Crystal record: HfMo6P4 (P-6m2)

This crystal was modelled from HfCr6P4 (P-6m2; itself a constructed crystal) by replacing Cr by Mo.

Method
r2SCAN: meta-GGA DFT (our DFT code), gave the structure
PBEsol: plane-wave DFT (our DFT code), relaxed for itself
MACE-MPA-0: machine-learned potential, relaxed for itself
LDA: plane-wave DFT (GPAW), at the r2SCAN geometry

Computing times, on virtual CPUs of a shared AMD EPYC server
Method | k-points | One run
r2SCAN (our DFT code) | 5×5×10 | 61 s on 1 CPU
PBEsol (our DFT code) | 5×5×10 | 35 s on 1 CPU
LDA (GPAW) | 5×5×10 | not given
r2SCAN (our DFT code, second run) | 5×5×10 | 38 s on 1 CPU
MACE-MPA-0 | n/a | under 1 s on 1 CPU
PBEsol+DMFT (w2dynamics) | 10×6×6 | not given
One run is the wall time to compute the 11-atom cell from scratch, at fixed geometry with those k-points, plus any analysis of its bands, orbitals and charges, which differs between methods. DMFT's k-points and times are for primitive cells, which can have fewer atoms, and one run covers its bands and all the iterations of its loop.

r2SCAN: This metal's shear constants change too much with the k-mesh or smearing to give. The formation energy's elemental references include orthorhombic P. The density of states is a broadened average over interpolated bands, and can be 20% or more from the value at the Fermi level itself.

Properties
Property | r2SCAN | PBEsol | MACE-MPA-0 | LDA
Formation energy (eV/atom) | −0.600 | −0.656 | −0.643 | n/a
Volume per atom (Å³) | 14.74 | 14.48 | 14.54 | n/a
Bulk modulus (GPa) | 242 | 248 | 195 | n/a
Density of states within 0.4 eV of E_F (states/eV per atom) | 0.62 | 0.66 | n/a | 0.69
Shear modulus (GPa) | n/a | 75 | 66 | n/a
Debye temperature from elasticity (K) | n/a | 393 | 368 | n/a
Highest phonon at Γ (cm⁻¹) | n/a | 429 | 342 | n/a

It has no band gap in r2SCAN, and the states at the Fermi level are mainly Mo d. Dynamical mean-field theory (PBEsol+DMFT in w2dynamics; U = 3.2 eV and J = 0.53 eV on Mo d; a static U of 2 eV on P p) describes the paramagnet at 600 K. Such results depend on U and J, and some true Mott insulators stay metals. The paramagnet is a Fermi liquid. It has a mass enhancement of 1.1 and no large unscreened d moment.

Stability
At 0 K, PBEsol finds no imaginary vibration at the zone centre, though MACE-MPA-0 finds a vibration that is very soft or unstable.

Structure
Hexagonal, P-6m2 (No. 187), with a = 7.584 Å, c = 3.255 Å
P 1a (0, 0, 0), 3k (0.0207, 0.5103, 1/2)
Mo 3j (0.2073, 0.4147, 0), 3k (0.2743, 0.1371, 1/2)
Hf 1e (2/3, 1/3, 0)